Relaxed structures from a DFT study of the etch step (*O)3Ge(OH) + HCl(g) → (*O)3GeCl + H2O(g) (HCl replacing OH; Ge in place of the reacting Si atom) on α-cristobalite SiO2(101) with 4.9 single silanols per nm²

They can include metastable forms, forms that only their symmetry keeps from distorting, and reference structures, such as a clean host or a free molecule. Many lattices were held, and may come from another functional. Learned potentials proposed many of the starting structures, and made any amorphous part.

A slab (1 Ge, 16 H, 64 O and 31 Si atoms), relaxed in r2SCAN+rVV10 with the first 40 atoms held:
112
Lattice="12.8567 0 0 -2.0524 12.6918 0 0 0 20" pbc="T T F"
H 7.08 2.814 6
H 3.353 5.987 6
H -0.375 9.16 6
H 8.755 12.333 6
H 1.73 0.184 6.474
H 10.859 3.357 6.474
H 7.132 6.53 6.474
H 3.405 9.703 6.474
O 5.86 1.102 7.332
O 2.133 4.275 7.332
O 11.262 7.448 7.332
O 7.535 10.621 7.332
Si 6.589 2.542 7.355
Si 2.862 5.715 7.355
Si -0.866 8.888 7.355
Si 8.264 12.061 7.355
Si 2.254 0.295 7.843
O 9.267 0.518 7.774
Si 11.383 3.467 7.843
O 5.539 3.691 7.774
Si 7.656 6.64 7.843
O 1.812 6.864 7.774
Si 3.929 9.813 7.843
O 10.941 10.037 7.774
O 0 2.816 7.898
O 9.129 5.989 7.898
O 5.402 9.162 7.898
O 1.675 12.335 7.898
Si 5.232 0.017 8.345
O 2.383 1.84 8.29
Si 1.505 3.19 8.345
O 11.512 5.013 8.29
Si 10.634 6.363 8.345
O 7.785 8.186 8.29
Si 6.907 9.536 8.345
O 4.058 11.358 8.29
O 7.806 2.577 8.414
O 4.078 5.75 8.414
O 0.351 8.923 8.414
O 9.481 12.096 8.414
Si 9.104 1.717 8.858
O 10.407 2.673 8.866
Si 5.379 4.893 8.855
O 6.681 5.848 8.865
Si 1.651 8.066 8.853
O 2.954 9.021 8.865
Si 10.78 11.238 8.854
O -0.773 12.194 8.865
O 5.245 0.648 9.831
O 1.526 3.852 9.815
O 10.647 7.014 9.82
O 6.944 10.172 9.822
O 8.904 1.147 10.362
O 5.189 4.33 10.359
O 1.455 7.499 10.354
O 10.585 10.671 10.354
O 0.06 2.207 11.227
O 9.14 5.402 11.24
O 5.484 8.481 11.213
Si 6.231 9.921 11.241
Si 4.515 0.451 11.253
Si 0.837 3.628 11.251
Si 9.954 6.803 11.257
O 1.688 11.718 11.251
O 3.484 1.67 11.517
O 5.156 11.102 11.498
O -0.185 4.84 11.563
O 8.957 8.034 11.573
Si 9.394 1.397 11.891
Si 5.642 4.527 11.904
Si 1.91 7.725 11.893
Si 11.039 10.903 11.894
O 10.865 0.787 12.136
O 9.517 2.974 12.216
O 7.119 3.932 12.162
O 3.383 7.123 12.155
O -0.358 10.276 12.168
O -1.676 12.473 12.246
O 5.74 6.089 12.308
O 2.025 9.294 12.261
O 5.611 0.546 12.447
Si 12.412 1.165 12.37
O 1.987 3.663 12.391
Si 8.664 4.336 12.375
O 11.11 6.811 12.392
Si 4.935 7.485 12.378
O 7.364 9.988 12.397
Si 1.188 10.669 12.392
Si 3.291 2.757 12.71
Si -0.422 5.944 12.73
Si 8.702 9.136 12.737
O 4.584 3.722 12.826
O 0.848 6.942 12.832
O 9.959 10.149 12.838
Ge 4.964 12.265 12.785
O 8.373 0.651 12.911
O -0.204 1.851 13.829
O 8.911 5.004 13.841
O 5.164 8.226 13.816
O 1.423 11.349 13.855
O 2.923 1.994 14.103
O -0.774 5.197 14.135
O 8.35 8.39 14.141
H 0.708 1.808 14.157
H 9.822 4.962 14.166
H 6.071 8.193 14.158
H 4.84 10.488 14.234
H 2.326 11.293 14.202
H 3.314 1.125 14.258
H -0.386 4.328 14.291
H 8.751 7.529 14.31
O 4.544 11.414 14.26

A slab (1 Ge, 16 H, 64 O and 31 Si atoms), relaxed in r2SCAN+rVV10 with the first 40 atoms held:
112
Lattice="12.8567 0 0 -2.0524 12.6918 0 0 0 25" pbc="T T F"
H 7.08 2.814 6
H 3.353 5.987 6
H -0.375 9.16 6
H 8.755 12.333 6
H 1.73 0.184 6.474
H 10.859 3.357 6.474
H 7.132 6.53 6.474
H 3.405 9.703 6.474
O 5.86 1.102 7.332
O 2.133 4.275 7.332
O 11.262 7.448 7.332
O 7.535 10.621 7.332
Si 6.589 2.542 7.355
Si 2.862 5.715 7.355
Si -0.866 8.888 7.355
Si 8.264 12.061 7.355
Si 2.254 0.295 7.843
O 9.267 0.518 7.774
Si 11.383 3.467 7.843
O 5.539 3.691 7.774
Si 7.656 6.64 7.843
O 1.812 6.864 7.774
Si 3.929 9.813 7.843
O 10.941 10.037 7.774
O 0 2.816 7.898
O 9.129 5.989 7.898
O 5.402 9.162 7.898
O 1.675 12.335 7.898
Si 5.232 0.017 8.345
O 2.383 1.84 8.29
Si 1.505 3.19 8.345
O 11.512 5.013 8.29
Si 10.634 6.363 8.345
O 7.785 8.186 8.29
Si 6.907 9.536 8.345
O 4.058 11.358 8.29
O 7.806 2.577 8.414
O 4.078 5.75 8.414
O 0.351 8.923 8.414
O 9.481 12.096 8.414
Si 9.104 1.717 8.857
O 10.408 2.673 8.866
Si 5.379 4.893 8.855
O 6.681 5.848 8.865
Si 1.651 8.066 8.853
O 2.954 9.021 8.866
Si 10.78 11.238 8.853
O -0.773 12.194 8.865
O 5.245 0.648 9.831
O 1.526 3.851 9.815
O 10.647 7.014 9.821
O 6.946 10.171 9.822
O 8.905 1.146 10.361
O 5.188 4.329 10.359
O 1.454 7.498 10.353
O 10.583 10.669 10.353
O 0.063 2.203 11.226
O 9.144 5.397 11.239
O 5.487 8.473 11.208
Si 6.231 9.915 11.238
O 1.686 11.714 11.246
Si 4.514 0.447 11.253
Si 0.838 3.625 11.252
Si 9.955 6.799 11.258
O 3.484 1.666 11.52
O 5.151 11.092 11.492
O -0.185 4.835 11.566
O 8.955 8.028 11.577
Si 9.395 1.392 11.889
Si 5.643 4.524 11.903
Si 1.91 7.723 11.892
Si 11.038 10.899 11.892
O 10.867 0.784 12.132
O 9.517 2.969 12.219
O 7.12 3.929 12.158
O 3.384 7.121 12.151
O -0.359 10.27 12.164
O -1.675 12.469 12.245
O 5.741 6.085 12.311
O 2.024 9.292 12.261
O 5.611 0.538 12.446
Si 12.413 1.161 12.369
O 1.989 3.66 12.391
Si 8.665 4.332 12.374
O 11.111 6.808 12.392
Si 4.936 7.481 12.376
O 7.363 9.985 12.395
Si 1.186 10.666 12.388
Si 3.292 2.753 12.712
Si -0.421 5.941 12.731
Si 8.701 9.134 12.738
O 4.586 3.718 12.827
O 0.85 6.939 12.832
O 9.959 10.146 12.837
Ge 4.966 12.257 12.779
O 8.374 0.643 12.905
O -0.204 1.847 13.828
O 8.907 5.003 13.839
O 5.165 8.226 13.812
O 1.418 11.348 13.85
O 2.924 1.993 14.106
O -0.773 5.197 14.137
O 8.345 8.393 14.144
H 0.708 1.804 14.156
H 9.818 4.962 14.168
H 6.071 8.189 14.156
H 4.851 10.481 14.23
H 2.319 11.285 14.203
H 3.316 1.125 14.262
H -0.385 4.328 14.295
H 8.747 7.533 14.317
O 4.557 11.407 14.257

A slab (1 Cl, 1 Ge, 17 H, 64 O and 31 Si atoms), relaxed in r2SCAN+rVV10 with the first 40 atoms held:
114
Lattice="12.8567 0 0 -2.0524 12.6918 0 0 0 25" pbc="T T F"
H 7.08 2.814 6
H 3.353 5.987 6
H -0.375 9.16 6
H 8.755 12.333 6
H 1.73 0.184 6.474
H 10.859 3.357 6.474
H 7.132 6.53 6.474
H 3.405 9.703 6.474
O 5.86 1.102 7.332
O 2.133 4.275 7.332
O 11.262 7.448 7.332
O 7.535 10.621 7.332
Si 6.589 2.542 7.355
Si 2.862 5.715 7.355
Si -0.866 8.888 7.355
Si 8.264 12.061 7.355
Si 2.254 0.295 7.843
O 9.267 0.518 7.774
Si 11.383 3.467 7.843
O 5.539 3.691 7.774
Si 7.656 6.64 7.843
O 1.812 6.864 7.774
Si 3.929 9.813 7.843
O 10.941 10.037 7.774
O 0 2.816 7.898
O 9.129 5.989 7.898
O 5.402 9.162 7.898
O 1.675 12.335 7.898
Si 5.232 0.017 8.345
O 2.383 1.84 8.29
Si 1.505 3.19 8.345
O 11.512 5.013 8.29
Si 10.634 6.363 8.345
O 7.785 8.186 8.29
Si 6.907 9.536 8.345
O 4.058 11.358 8.29
O 7.806 2.577 8.414
O 4.078 5.75 8.414
O 0.351 8.923 8.414
O 9.481 12.096 8.414
Si 5.382 4.894 8.845
Si 9.101 1.715 8.856
O 10.408 2.67 8.866
O 6.681 5.853 8.866
Si 1.652 8.067 8.855
O 2.955 9.02 8.867
Si 10.775 11.239 8.851
O -0.773 12.188 8.868
O 5.268 0.621 9.834
O 1.565 3.81 9.839
O 10.677 7.008 9.82
O 6.885 10.214 9.814
O 8.874 1.135 10.346
O 5.21 4.312 10.34
O 10.527 10.672 10.344
O 1.47 7.5 10.361
O 0.186 2.08 11.232
O 9.274 5.276 11.201
O 5.472 8.529 11.202
O 1.684 11.664 11.238
Si 4.561 0.37 11.256
Si 0.93 3.517 11.292
Si 10.022 6.712 11.259
Si 6.225 9.983 11.27
O 3.555 1.619 11.521
O -0.111 4.704 11.639
O 8.973 7.888 11.607
O 5.197 11.134 11.715
O 10.937 0.677 11.936
Si 9.447 1.292 11.854
Si 5.723 4.512 11.86
Si 1.939 7.691 11.901
Si 11.05 10.795 11.869
O -0.347 10.128 11.996
O 7.195 3.907 12.099
O 3.426 7.096 12.138
O 9.578 2.862 12.245
O 5.816 6.087 12.236
Si 12.449 1.043 12.328
Si 8.752 4.243 12.347
Si 4.979 7.46 12.307
O 2.036 9.246 12.329
O -1.631 12.344 12.329
O 11.19 6.726 12.378
O 7.427 9.921 12.358
Si 1.159 10.604 12.355
O 5.623 0.422 12.46
O 2.063 3.518 12.456
Si 3.432 2.694 12.729
Si 8.721 9.034 12.724
O 4.681 3.72 12.806
Si -0.355 5.856 12.753
O 0.916 6.855 12.836
O 10.012 10.005 12.833
O 8.541 0.495 12.912
Ge 4.989 12.3 13.088
O 12.549 1.757 13.795
O 8.968 4.949 13.803
O 5.264 8.154 13.789
O 1.3 11.238 13.841
H 4.94 9.698 13.979
H 1.143 12.182 13.957
H 6.194 8.082 14.079
O 8.31 8.309 14.134
O 3.295 1.903 14.152
H 9.869 4.901 14.156
O -0.714 5.155 14.181
O 4.827 10.684 14.189
H -0.351 4.274 14.33
H 8.708 7.446 14.309
H 0.39 1.445 14.38
H 4.137 1.724 14.595
Cl 6.624 0.548 15.123
H 4.554 10.873 15.098

A slab (1 Cl, 1 Ge, 17 H, 64 O and 31 Si atoms), relaxed in r2SCAN+rVV10 with the first 40 atoms held:
114
Lattice="12.8567 0 0 -2.0524 12.6918 0 0 0 25" pbc="T T F"
H 7.08 2.814 6
H 3.353 5.987 6
H -0.375 9.16 6
H 8.755 12.333 6
H 1.73 0.184 6.474
H 10.859 3.357 6.474
H 7.132 6.53 6.474
H 3.405 9.703 6.474
O 5.86 1.102 7.332
O 2.133 4.275 7.332
O 11.262 7.448 7.332
O 7.535 10.621 7.332
Si 6.589 2.542 7.355
Si 2.862 5.715 7.355
Si -0.866 8.888 7.355
Si 8.264 12.061 7.355
Si 2.254 0.295 7.843
O 9.267 0.518 7.774
Si 11.383 3.467 7.843
O 5.539 3.691 7.774
Si 7.656 6.64 7.843
O 1.812 6.864 7.774
Si 3.929 9.813 7.843
O 10.941 10.037 7.774
O 0 2.816 7.898
O 9.129 5.989 7.898
O 5.402 9.162 7.898
O 1.675 12.335 7.898
Si 5.232 0.017 8.345
O 2.383 1.84 8.29
Si 1.505 3.19 8.345
O 11.512 5.013 8.29
Si 10.634 6.363 8.345
O 7.785 8.186 8.29
Si 6.907 9.536 8.345
O 4.058 11.358 8.29
O 7.806 2.577 8.414
O 4.078 5.75 8.414
O 0.351 8.923 8.414
O 9.481 12.096 8.414
Si 9.109 1.721 8.846
Si 5.381 4.895 8.847
O 10.409 2.68 8.86
O 6.68 5.852 8.865
Si 1.647 8.062 8.853
O 2.951 9.017 8.869
Si 10.77 11.239 8.853
O -0.77 12.181 8.869
O 1.542 3.812 9.832
O 10.696 7.031 9.807
O 6.941 10.155 9.837
O 5.268 0.579 9.871
O 8.928 1.15 10.333
O 5.198 4.323 10.346
O 1.43 7.457 10.337
O 10.473 10.712 10.352
O 0.094 2.088 11.205
O 9.139 5.414 11.156
Si 9.993 6.784 11.229
Si 4.584 0.381 11.323
Si 0.854 3.518 11.255
O 5.39 8.621 11.278
Si 6.28 9.99 11.297
O 1.694 11.676 11.31
O 3.569 1.633 11.56
O -0.201 4.695 11.58
O 9.006 8.009 11.557
O 5.433 11.307 11.639
Si 9.381 1.452 11.857
Si 5.679 4.567 11.871
Si 1.864 7.636 11.885
Si 10.975 10.866 11.879
O -0.421 10.206 11.972
O 10.826 0.766 12.13
O 9.606 3.039 12.121
O 7.15 3.971 12.143
O 3.367 7.097 12.118
O 5.769 6.148 12.219
Si 8.705 4.36 12.313
Si 4.905 7.505 12.347
O 1.875 9.186 12.309
Si 1.093 10.586 12.346
O -1.716 12.411 12.345
Si 12.372 1.113 12.373
O 1.993 3.53 12.411
O 11.139 6.726 12.371
O 7.405 9.879 12.454
O 5.595 0.436 12.588
Si 3.377 2.749 12.717
Si -0.43 5.815 12.727
O 4.615 3.786 12.815
O 0.867 6.775 12.824
Si 8.742 9.041 12.775
O 8.264 0.92 12.852
O 9.975 10.083 12.879
Ge 5.033 12.301 13.042
O 3.831 10.602 13.514
O -0.278 1.872 13.81
O 8.96 5.054 13.772
H 4.286 9.794 13.842
O 5.077 8.145 13.852
O 1.224 11.159 13.881
H 0.95 12.072 14.031
H 9.868 4.985 14.107
O -0.805 5.075 14.131
H 3.068 10.791 14.092
H 0.594 1.788 14.215
O 3.149 2.005 14.16
H -0.541 4.148 14.212
H 8.725 7.307 14.198
H 5.98 8.175 14.201
O 8.447 8.233 14.153
H 3.904 1.988 14.756
Cl 5.445 12.2 15.169

A slab (1 Cl, 1 Ge, 17 H, 64 O and 31 Si atoms), relaxed in r2SCAN+rVV10 with the first 40 atoms held:
114
Lattice="12.8567 0 0 -2.0524 12.6918 0 0 0 25" pbc="T T F"
H 7.08 2.814 6
H 3.353 5.987 6
H -0.375 9.16 6
H 8.755 12.333 6
H 1.73 0.184 6.474
H 10.859 3.357 6.474
H 7.132 6.53 6.474
H 3.405 9.703 6.474
O 5.86 1.102 7.332
O 2.133 4.275 7.332
O 11.262 7.448 7.332
O 7.535 10.621 7.332
Si 6.589 2.542 7.355
Si 2.862 5.715 7.355
Si -0.866 8.888 7.355
Si 8.264 12.061 7.355
Si 2.254 0.295 7.843
O 9.267 0.518 7.774
Si 11.383 3.467 7.843
O 5.539 3.691 7.774
Si 7.656 6.64 7.843
O 1.812 6.864 7.774
Si 3.929 9.813 7.843
O 10.941 10.037 7.774
O 0 2.816 7.898
O 9.129 5.989 7.898
O 5.402 9.162 7.898
O 1.675 12.335 7.898
Si 5.232 0.017 8.345
O 2.383 1.84 8.29
Si 1.505 3.19 8.345
O 11.512 5.013 8.29
Si 10.634 6.363 8.345
O 7.785 8.186 8.29
Si 6.907 9.536 8.345
O 4.058 11.358 8.29
O 7.806 2.577 8.414
O 4.078 5.75 8.414
O 0.351 8.923 8.414
O 9.481 12.096 8.414
Si 9.106 1.719 8.849
Si 5.38 4.892 8.85
O 10.409 2.674 8.865
O 6.679 5.85 8.865
Si 1.651 8.062 8.859
O 2.952 9.023 8.865
Si 10.777 11.238 8.85
O -0.772 12.189 8.867
O 5.25 0.629 9.843
O 1.542 3.841 9.821
O 10.661 7.032 9.811
O 6.911 10.174 9.827
O 8.915 1.141 10.347
O 5.209 4.29 10.341
O 10.534 10.682 10.346
O 1.471 7.473 10.351
O 0.139 2.15 11.232
O 9.157 5.411 11.205
Si 9.977 6.805 11.249
Si 4.554 0.438 11.283
Si 0.878 3.591 11.265
O 5.485 8.519 11.285
Si 6.249 9.945 11.279
O 1.705 11.724 11.314
O 3.523 1.66 11.553
O -0.167 4.774 11.598
O 8.979 8.027 11.584
O 5.2 11.143 11.587
Si 9.462 1.42 11.847
Si 5.712 4.518 11.864
Si 1.938 7.684 11.896
Si 11.057 10.856 11.867
O -0.344 10.184 12.012
O 10.915 0.754 12.061
O 9.623 2.999 12.142
O 7.18 3.9 12.122
O 3.413 7.069 12.131
O 5.815 6.085 12.214
O 2.045 9.259 12.231
Si 8.723 4.328 12.335
O -1.621 12.416 12.271
Si 12.456 1.108 12.353
O 2.033 3.622 12.405
O 11.138 6.786 12.373
Si 4.958 7.444 12.385
O 7.418 10.005 12.394
Si 1.175 10.603 12.365
O 5.655 0.543 12.473
Si 3.373 2.773 12.719
Si -0.404 5.913 12.734
O 4.656 3.747 12.826
O 0.877 6.889 12.821
Si 8.731 9.128 12.75
Ge 5.051 12.34 12.844
O 8.435 0.755 12.903
O 10.009 10.115 12.852
O -0.222 1.791 13.825
O 8.959 4.973 13.81
O 5.152 8.04 13.884
O 1.349 11.143 13.889
O 3.142 1.981 14.136
H 9.874 4.953 14.131
O -0.796 5.195 14.144
H 1.24 12.083 14.071
H 0.636 1.669 14.248
H 6.057 8.2 14.189
O 8.361 8.395 14.154
H 8.774 7.547 14.349
H -0.371 4.355 14.351
Cl 4.855 11.479 14.753
H 3.691 2.244 14.879
H 3.515 8.58 14.908
H 2.333 9.545 14.996
O 2.606 8.65 15.229

A slab (1 Cl, 1 Ge, 17 H, 64 O and 31 Si atoms), relaxed in r2SCAN+rVV10 with the first 40 atoms held:
114
Lattice="12.8567 0 0 -2.0524 12.6918 0 0 0 25" pbc="T T F"
H 7.08 2.814 6
H 3.353 5.987 6
H -0.375 9.16 6
H 8.755 12.333 6
H 1.73 0.184 6.474
H 10.859 3.357 6.474
H 7.132 6.53 6.474
H 3.405 9.703 6.474
O 5.86 1.102 7.332
O 2.133 4.275 7.332
O 11.262 7.448 7.332
O 7.535 10.621 7.332
Si 6.589 2.542 7.355
Si 2.862 5.715 7.355
Si -0.866 8.888 7.355
Si 8.264 12.061 7.355
Si 2.254 0.295 7.843
O 9.267 0.518 7.774
Si 11.383 3.467 7.843
O 5.539 3.691 7.774
Si 7.656 6.64 7.843
O 1.812 6.864 7.774
Si 3.929 9.813 7.843
O 10.941 10.037 7.774
O 0 2.816 7.898
O 9.129 5.989 7.898
O 5.402 9.162 7.898
O 1.675 12.335 7.898
Si 5.232 0.017 8.345
O 2.383 1.84 8.29
Si 1.505 3.19 8.345
O 11.512 5.013 8.29
Si 10.634 6.363 8.345
O 7.785 8.186 8.29
Si 6.907 9.536 8.345
O 4.058 11.358 8.29
O 7.806 2.577 8.414
O 4.078 5.75 8.414
O 0.351 8.923 8.414
O 9.481 12.096 8.414
Si 9.106 1.719 8.849
Si 5.379 4.892 8.85
O 10.409 2.674 8.865
O 6.679 5.85 8.865
Si 1.651 8.062 8.858
O 2.952 9.022 8.865
Si 10.777 11.238 8.85
O -0.772 12.189 8.867
O 5.252 0.629 9.843
O 1.542 3.843 9.821
O 10.663 7.031 9.811
O 6.913 10.172 9.828
O 8.917 1.143 10.349
O 5.207 4.291 10.341
O 10.534 10.68 10.346
O 1.468 7.476 10.352
O 0.143 2.147 11.229
O 9.158 5.411 11.206
Si 9.98 6.805 11.249
Si 4.559 0.435 11.284
Si 0.88 3.589 11.265
O 5.488 8.52 11.291
Si 6.254 9.946 11.28
O 1.714 11.718 11.315
O 3.525 1.654 11.554
O -0.167 4.769 11.603
O 8.982 8.027 11.585
O 5.207 11.145 11.586
Si 9.465 1.422 11.849
Si 5.71 4.518 11.864
Si 1.938 7.682 11.895
Si 11.06 10.854 11.866
O -0.34 10.182 12.006
O 10.917 0.757 12.064
O 9.624 3.001 12.144
O 7.18 3.9 12.118
O 3.413 7.066 12.123
O 5.815 6.085 12.216
O 2.047 9.255 12.243
Si 8.721 4.329 12.335
O -1.619 12.414 12.271
Si 12.46 1.107 12.353
O 2.036 3.62 12.404
O 11.141 6.784 12.375
Si 4.957 7.443 12.386
O 7.424 10.007 12.395
Si 1.178 10.601 12.367
O 5.661 0.542 12.472
Si 3.375 2.769 12.719
Si -0.402 5.909 12.737
O 4.656 3.745 12.826
O 0.879 6.885 12.821
Si 8.735 9.127 12.751
Ge 5.057 12.34 12.845
O 8.439 0.757 12.906
O 10.015 10.112 12.853
O -0.213 1.793 13.823
O 8.952 4.975 13.811
O 5.137 8.037 13.887
O 1.343 11.145 13.89
O 3.143 1.974 14.134
H 9.867 4.957 14.134
H 1.242 12.086 14.07
H 0.648 1.675 14.241
O -0.788 5.193 14.15
H 6.038 8.204 14.199
O 8.364 8.395 14.155
H -0.39 4.336 14.337
H 8.774 7.545 14.35
Cl 4.857 11.472 14.75
H 3.671 2.252 14.886
H 3.502 8.596 14.92
H 2.323 9.564 15.011
O 2.613 8.686 15.288

A slab (1 Cl, 1 Ge, 17 H, 64 O and 31 Si atoms), relaxed in r2SCAN+rVV10 with the first 40 atoms held:
114
Lattice="12.8567 0 0 -2.0524 12.6918 0 0 0 25" pbc="T T F"
H 7.08 2.814 6
H 3.353 5.987 6
H -0.375 9.16 6
H 8.755 12.333 6
H 1.73 0.184 6.474
H 10.859 3.357 6.474
H 7.132 6.53 6.474
H 3.405 9.703 6.474
O 5.86 1.102 7.332
O 2.133 4.275 7.332
O 11.262 7.448 7.332
O 7.535 10.621 7.332
Si 6.589 2.542 7.355
Si 2.862 5.715 7.355
Si -0.866 8.888 7.355
Si 8.264 12.061 7.355
Si 2.254 0.295 7.843
O 9.267 0.518 7.774
Si 11.383 3.467 7.843
O 5.539 3.691 7.774
Si 7.656 6.64 7.843
O 1.812 6.864 7.774
Si 3.929 9.813 7.843
O 10.941 10.037 7.774
O 0 2.816 7.898
O 9.129 5.989 7.898
O 5.402 9.162 7.898
O 1.675 12.335 7.898
Si 5.232 0.017 8.345
O 2.383 1.84 8.29
Si 1.505 3.19 8.345
O 11.512 5.013 8.29
Si 10.634 6.363 8.345
O 7.785 8.186 8.29
Si 6.907 9.536 8.345
O 4.058 11.358 8.29
O 7.806 2.577 8.414
O 4.078 5.75 8.414
O 0.351 8.923 8.414
O 9.481 12.096 8.414
Si 9.108 1.72 8.847
Si 10.778 11.239 8.846
O 10.408 2.676 8.866
Si 5.377 4.89 8.853
O 6.679 5.846 8.866
Si 1.65 8.066 8.853
O 2.954 9.021 8.867
O -0.772 12.189 8.866
O 5.273 0.627 9.843
O 1.555 3.864 9.808
O 10.634 7.018 9.822
O 6.919 10.149 9.838
O 8.937 1.129 10.345
O 5.178 4.284 10.338
O 10.544 10.669 10.336
O 1.45 7.504 10.356
O 0.156 2.17 11.199
O 1.739 11.665 11.246
Si 4.557 0.397 11.268
Si 0.896 3.609 11.251
O 9.149 5.419 11.266
Si 9.977 6.81 11.282
O 5.536 8.445 11.297
Si 6.275 9.884 11.292
O 3.521 1.603 11.55
O -0.149 4.789 11.587
O 8.997 8.043 11.641
O 5.182 11.051 11.594
Si 9.497 1.414 11.84
Si 11.083 10.875 11.847
Si 5.685 4.456 11.869
Si 1.934 7.68 11.891
O -0.327 10.178 11.995
O 10.955 0.772 12.078
O 9.617 2.991 12.142
O 7.163 3.838 12.063
O 3.406 7.054 12.099
O -1.573 12.439 12.208
Si 12.506 1.127 12.335
Si 8.685 4.301 12.349
O 5.785 6.016 12.261
O 2.053 9.241 12.316
Si 1.188 10.607 12.346
O 2.056 3.639 12.381
O 11.162 6.781 12.383
Si 4.958 7.392 12.393
O 7.431 9.988 12.416
O 5.651 0.474 12.475
Si 3.34 2.714 12.722
Si -0.389 5.903 12.745
O 4.652 3.651 12.824
O 0.891 6.892 12.842
Si 8.78 9.161 12.803
Ge 5.074 12.315 12.777
O 8.481 0.694 12.883
O 10.036 10.176 12.853
O -0.131 1.804 13.802
O 1.325 11.359 13.784
O 8.808 4.875 13.857
O 5.243 7.985 13.875
H 0.78 1.779 14.135
O 2.962 1.966 14.121
H 9.691 5.076 14.192
O -0.727 5.17 14.156
H 3.333 1.085 14.259
H -0.415 4.265 14.274
O 8.635 8.522 14.278
H 4.52 8.311 14.428
O 4.95 11.642 14.417
H 7.844 8.002 14.455
H 1.587 10.815 14.541
H 5.824 11.578 14.825
H 3.987 10.596 15.107
Cl 3.224 9.684 15.74

A slab (1 Cl, 1 Ge, 17 H, 64 O and 31 Si atoms), relaxed in r2SCAN+rVV10 with the first 40 atoms held:
114
Lattice="12.8567 0 0 -2.0524 12.6918 0 0 0 25" pbc="T T F"
H 7.08 2.814 6
H 3.353 5.987 6
H -0.375 9.16 6
H 8.755 12.333 6
H 1.73 0.184 6.474
H 10.859 3.357 6.474
H 7.132 6.53 6.474
H 3.405 9.703 6.474
O 5.86 1.102 7.332
O 2.133 4.275 7.332
O 11.262 7.448 7.332
O 7.535 10.621 7.332
Si 6.589 2.542 7.355
Si 2.862 5.715 7.355
Si -0.866 8.888 7.355
Si 8.264 12.061 7.355
Si 2.254 0.295 7.843
O 9.267 0.518 7.774
Si 11.383 3.467 7.843
O 5.539 3.691 7.774
Si 7.656 6.64 7.843
O 1.812 6.864 7.774
Si 3.929 9.813 7.843
O 10.941 10.037 7.774
O 0 2.816 7.898
O 9.129 5.989 7.898
O 5.402 9.162 7.898
O 1.675 12.335 7.898
Si 5.232 0.017 8.345
O 2.383 1.84 8.29
Si 1.505 3.19 8.345
O 11.512 5.013 8.29
Si 10.634 6.363 8.345
O 7.785 8.186 8.29
Si 6.907 9.536 8.345
O 4.058 11.358 8.29
O 7.806 2.577 8.414
O 4.078 5.75 8.414
O 0.351 8.923 8.414
O 9.481 12.096 8.414
Si 9.107 1.719 8.849
Si 10.779 11.24 8.846
O 10.409 2.675 8.867
Si 5.378 4.893 8.855
O 6.681 5.848 8.865
Si 1.647 8.064 8.85
O 2.953 9.018 8.868
O -0.771 12.191 8.866
O 5.255 0.616 9.849
O 1.56 3.859 9.809
O 10.642 7.021 9.819
O 6.937 10.15 9.837
O 8.933 1.129 10.349
O 1.416 7.487 10.34
O 10.555 10.677 10.34
O 5.194 4.314 10.353
O 0.184 2.133 11.188
Si 4.57 0.392 11.291
Si 0.906 3.581 11.25
O 9.191 5.39 11.255
Si 10 6.792 11.281
O 5.528 8.446 11.269
Si 6.29 9.874 11.286
O 1.766 11.652 11.312
O 3.535 1.598 11.588
O -0.154 4.745 11.595
O 9.004 8.009 11.65
O 5.203 11.043 11.594
Si 9.509 1.393 11.842
Si 5.709 4.48 11.882
Si 1.941 7.639 11.862
Si -1.755 10.856 11.851
O 10.972 0.75 12.048
O 3.417 7.002 11.99
O -0.308 10.159 11.992
O 7.186 3.858 12.072
O 9.628 2.967 12.163
O -1.553 12.416 12.248
Si 12.518 1.105 12.33
O 5.804 6.034 12.312
O 2.08 9.194 12.295
O 2.06 3.609 12.385
Si 8.716 4.292 12.353
O 11.19 6.77 12.374
Si 4.94 7.393 12.361
O 7.437 9.947 12.422
Si 1.211 10.554 12.379
O 5.688 0.489 12.473
Si 3.368 2.73 12.745
Si -0.375 5.873 12.743
O 4.678 3.667 12.831
O 0.921 6.84 12.83
Si 8.796 9.133 12.807
O 10.044 10.156 12.845
Ge 5.092 12.297 12.787
O 8.512 0.661 12.895
O -0.148 1.803 13.792
O 8.854 4.888 13.852
O 5.115 7.993 13.86
O 1.39 11.095 13.895
H 4.633 8.791 14.099
H 0.744 1.769 14.166
O 3.009 2.027 14.168
H 9.746 5.052 14.187
O -0.729 5.15 14.156
H 1.02 11.944 14.152
H -0.425 4.242 14.273
O 8.678 8.502 14.287
O 4.878 11.585 14.396
H 7.973 7.869 14.454
H 3.723 1.699 14.739
H 5.713 11.574 14.882
H 3.68 12.439 15.369
Cl 4.986 0.479 16.169
